Relaxed surfaces of Sn2TeAs (P2/m)

Miller indices refer to the conventional cell with roughly a = 7.2 Å, b = 4.1 Å, c = 15.5 Å, beta = 98.8°. A slab's termination, or an adsorbate's site, needn't be the most stable one. Unless it was free, the lattice is the bulk crystal's, which may come from another functional.

A (001) slab (4 As, 8 Sn and 4 Te atoms), relaxed in RPBE:
16
Lattice="4.1051 0 0 0 7.2157 0 0 0 27.2671" pbc="T T F"
Te 2.053 5.758 6.846
As 0 2.26 6.951
Sn 2.053 1.099 8.235
Sn 0 4.475 8.538
Te 0 7.198 10.809
As 2.053 3.624 10.903
Sn 0 2.512 12.329
Sn 2.053 5.848 12.5
Sn 2.053 1.368 14.767
Sn 0 4.704 14.938
As 2.053 3.592 16.364
Te 0 0.018 16.458
Sn 0 2.741 18.729
Sn 2.053 6.116 19.032
As 0 4.955 20.316
Te 2.053 1.458 20.421

A (001) slab with CO added as an adsorbate (8 As, 1 C, 1 O, 16 Sn and 8 Te atoms), relaxed in RPBE with the first 24 atoms held:
34
Lattice="-8.2102 0 0 -4.1051 -7.2157 0 0 0 27.2671" pbc="T T F"
Te -6.158 -1.458 5.596
Te -2.053 -1.458 5.596
As -8.21 -4.955 5.701
As -4.105 -4.955 5.701
Sn -10.263 -6.116 6.985
Sn -6.158 -6.116 6.985
Sn -8.21 -2.741 7.288
Sn -4.105 -2.741 7.288
Te -8.21 -0.018 9.559
Te -4.105 -0.018 9.559
As -6.158 -3.592 9.653
As -2.053 -3.592 9.653
Sn -8.21 -4.704 11.079
Sn -4.105 -4.704 11.079
Sn -6.158 -1.368 11.25
Sn -2.053 -1.368 11.25
Sn -10.263 -5.848 13.517
Sn -6.158 -5.848 13.517
Sn -8.21 -2.512 13.688
Sn -4.105 -2.512 13.688
As -10.263 -3.624 15.114
As -6.158 -3.624 15.114
Te -8.21 -7.198 15.208
Te -4.105 -7.198 15.208
Sn -8.211 -4.483 17.504
Sn -4.104 -4.483 17.504
Sn -6.158 -1.105 17.804
Sn -2.053 -1.106 17.804
As -8.21 -2.266 19.086
As -4.105 -2.266 19.086
Te -10.263 -5.762 19.193
Te -6.158 -5.762 19.192
C -10.263 -5.403 23.879
O -10.263 -4.426 24.466

A (001) slab with CO2H added as an adsorbate (8 As, 1 C, 1 H, 2 O, 16 Sn and 8 Te atoms), relaxed in RPBE with the first 24 atoms held:
36
Lattice="-8.2102 0 0 -4.1051 -7.2157 0 0 0 27.2671" pbc="T T F"
Te -6.158 -1.458 5.596
Te -2.053 -1.458 5.596
As -8.21 -4.955 5.701
As -4.105 -4.955 5.701
Sn -10.263 -6.116 6.985
Sn -6.158 -6.116 6.985
Sn -8.21 -2.741 7.288
Sn -4.105 -2.741 7.288
Te -8.21 -0.018 9.559
Te -4.105 -0.018 9.559
As -6.158 -3.592 9.653
As -2.053 -3.592 9.653
Sn -8.21 -4.704 11.079
Sn -4.105 -4.704 11.079
Sn -6.158 -1.368 11.25
Sn -2.053 -1.368 11.25
Sn -10.263 -5.848 13.517
Sn -6.158 -5.848 13.517
Sn -8.21 -2.512 13.688
Sn -4.105 -2.512 13.688
As -10.263 -3.624 15.114
As -6.158 -3.624 15.114
Te -8.21 -7.198 15.208
Te -4.105 -7.198 15.208
Sn -4.103 -4.682 17.566
Sn -8.239 -4.55 17.601
Sn -6.301 -1.118 17.806
Sn -1.933 -1.118 17.757
As -4.102 -2.29 18.943
As -8.237 -2.348 19.216
Te -6.177 -5.85 19.283
Te -10.265 -5.848 19.318
C -4.13 -2.428 21.022
H -2.209 -2.309 20.953
O -5.167 -2.535 21.62
O -2.922 -2.393 21.625
